Relaxed point defects in Sc3C4 (P4/mnc)

Each is one defect in a periodic cell, named by the atoms that it adds and removes. Nearby atoms may have rearranged, and its site needn't be the most stable one. Unless it was free, the lattice is the bulk crystal's, which may come from another functional.

One interstitial S atom (C40SSc30), relaxed in r2SCAN with the lattice free:
71
Lattice="0.0281 0.0001 15.242 7.5252 -0.0232 -15.2281 0.005 7.5327 15.242" pbc="T T T"
Sc 5.241 0.678 -7.649
Sc 5.917 2.973 -5.513
C 5.2 0.715 -5.093
C 4.946 1.09 -3.833
C 4.635 1.419 -2.571
C 6.112 4.593 -2.567
Sc 2.303 0.555 -2.077
Sc 6.877 2.133 -2.137
C 2.364 0.731 0.088
Sc 4.566 1.458 0.064
C 6.812 2.263 0.093
Sc 6.118 4.495 0.052
C 3.776 3.731 0.643
Sc 2.206 0.711 2.243
Sc 6.802 2.119 2.249
C 4.536 1.425 2.577
C 6.087 4.465 2.568
Sc 3.786 3.74 2.867
C 4.92 1.089 3.812
C 1.142 2.604 3.836
C 6.408 4.853 3.807
C 5.244 0.689 5.044
C 6.815 5.179 5.037
C 0.73 2.278 5.054
C 3.777 3.732 5.205
Sc 3.044 1.565 5.42
Sc 5.924 2.978 5.42
Sc 4.527 5.888 5.437
C 7.528 7.473 6.978
Sc 0.722 2.208 7.456
C 3.004 1.42 7.565
C 6.039 2.923 7.565
Sc 3.762 3.729 7.587
C 1.478 4.546 7.555
Sc 6.807 5.197 7.616
C 4.553 6.004 7.594
C 7.531 7.414 8.259
C 0.699 2.172 9.611
Sc 3.031 1.555 9.731
Sc 1.6 4.455 9.801
Sc 4.505 5.898 9.768
C 3.762 3.712 9.987
C 6.73 5.189 10.13
C 2.302 6.762 10.231
Sc 7.521 7.468 10.446
C 0.662 2.539 10.857
C 6.35 4.96 11.395
C 2.68 6.346 11.443
C 0.904 3.469 11.81
Sc 4.058 3.803 12.355
C 3.116 6.007 12.663
C 0.104 0.018 12.872
S 1.885 2.933 13.134
Sc 0.789 5.36 13.066
Sc 5.453 6.788 13.113
C 3.967 3.757 14.617
C 0.847 5.243 15.314
Sc 3.112 6.002 15.342
C 5.325 6.719 15.295
Sc 0.056 7.516 15.294
Sc 1.504 3.031 15.537
Sc 0.778 5.387 17.482
Sc 5.428 6.751 17.461
C 0.03 7.519 17.669
C 3.081 6.047 17.817
C 1.506 3.018 17.857
C 2.69 6.367 19.054
Sc 0.013 7.506 20.012
C 2.344 6.767 20.28
Sc 1.634 4.495 20.662
Sc 2.292 6.748 22.822
